Relaxed point defects in AgHf7Ga2 (P4/mmm)

Each is one defect in a periodic cell, named by the atoms that it adds and removes. Nearby atoms may have rearranged, and its site needn't be the most stable one. Unless it was free, the lattice is the bulk crystal's, which may come from another functional.

One Ga vacancy (Ag10Ga19Hf70), relaxed in r2SCAN:
99
Lattice="8.5711 -4.2856 0 4.2856 8.5711 0 8.5711 -12.8567 21.4355" pbc="T T T"
Ag 8.571 -4.286 0.003
Ag 6.429 -2.144 0.002
Ag 4.285 0.001 0.003
Ag 8.571 -0.001 0.003
Ag 2.142 2.142 0.002
Ag 6.428 2.142 0.001
Ag 10.715 2.143 0.002
Ag 4.285 4.286 0.003
Ag 8.571 4.285 0.004
Ag 6.428 6.43 0.002
Hf 4.282 -2.143 2.129
Hf 8.566 -2.146 2.133
Hf 2.137 0.001 2.135
Hf 6.426 -0.001 2.133
Hf 10.711 -0.001 2.13
Hf 4.283 2.141 2.131
Hf 8.568 2.143 2.132
Hf 12.857 2.145 2.133
Hf 6.425 4.284 2.133
Hf 10.714 4.282 2.135
Hf 2.144 -2.147 4.244
Hf 6.424 -2.138 4.244
Hf 10.717 -2.139 4.244
Ga 4.283 -0.002 4.22
Ga 8.571 0 4.22
Ga 12.853 0.001 4.22
Hf 6.426 2.144 4.25
Hf 10.708 2.14 4.244
Ga 8.569 4.287 4.22
Ga 8.569 -4.285 4.25
Hf 8.568 -6.442 6.408
Hf 6.412 -4.284 6.405
Hf 10.727 -4.287 6.405
Hf 4.284 -2.143 6.417
Hf 8.571 -2.129 6.407
Hf 12.858 -2.138 6.426
Hf 6.422 0.002 6.425
Hf 10.712 0 6.415
Hf 15.002 -0.003 6.425
Hf 8.566 2.138 6.426
Hf 10.727 -6.451 8.562
Hf 6.406 -6.443 8.561
Ga 4.319 -4.281 8.56
Ga 12.822 -4.291 8.56
Hf 6.415 -2.122 8.561
Hf 10.736 -2.131 8.561
Hf 14.999 -2.143 8.561
Ga 8.575 -0.035 8.56
Ga 12.851 0.033 8.56
Hf 10.717 -8.575 10.713
Hf 8.569 -6.449 10.735
Hf 12.857 -6.429 10.722
Hf 6.408 -4.284 10.735
Hf 10.736 -4.287 10.735
Hf 14.997 -4.282 10.713
Hf 8.573 -2.122 10.737
Hf 12.861 -2.14 10.713
Hf 10.713 0 10.721
Hf 8.568 2.139 10.714
Ga 8.572 -4.285 12.83
Ga 8.57 -8.57 12.865
Ga 12.858 -8.568 12.865
Hf 6.425 -6.429 12.875
Hf 10.715 -6.431 12.874
Hf 14.999 -6.424 12.875
Ga 12.857 -4.287 12.865
Ga 17.145 -4.285 12.865
Hf 10.717 -2.141 12.875
Hf 15 -2.142 12.869
Hf 12.858 -10.713 15.01
Hf 6.43 -8.571 15.016
Hf 10.715 -8.571 15.011
Hf 15.005 -8.572 15.013
Hf 8.574 -6.426 15.011
Hf 12.858 -6.429 15.014
Hf 17.142 -6.432 15.01
Hf 10.712 -4.285 15.012
Hf 15.001 -4.284 15.011
Hf 12.858 -2.143 15.009
Ga 12.859 -12.857 17.225
Hf 10.715 -10.714 17.187
Hf 15.003 -10.714 17.19
Ga 8.573 -8.571 17.225
Ga 12.859 -8.571 17.225
Ga 17.144 -8.572 17.225
Hf 10.715 -6.428 17.189
Hf 15.002 -6.43 17.188
Hf 19.285 -6.429 17.188
Ga 12.858 -4.286 17.225
Hf 10.718 -12.856 19.304
Hf 15.002 -12.856 19.306
Hf 8.574 -10.715 19.306
Hf 12.859 -10.712 19.307
Hf 17.145 -10.713 19.309
Hf 10.715 -8.57 19.306
Hf 15.003 -8.569 19.307
Hf 19.288 -8.57 19.305
Hf 12.86 -6.427 19.306
Hf 17.145 -6.428 19.308
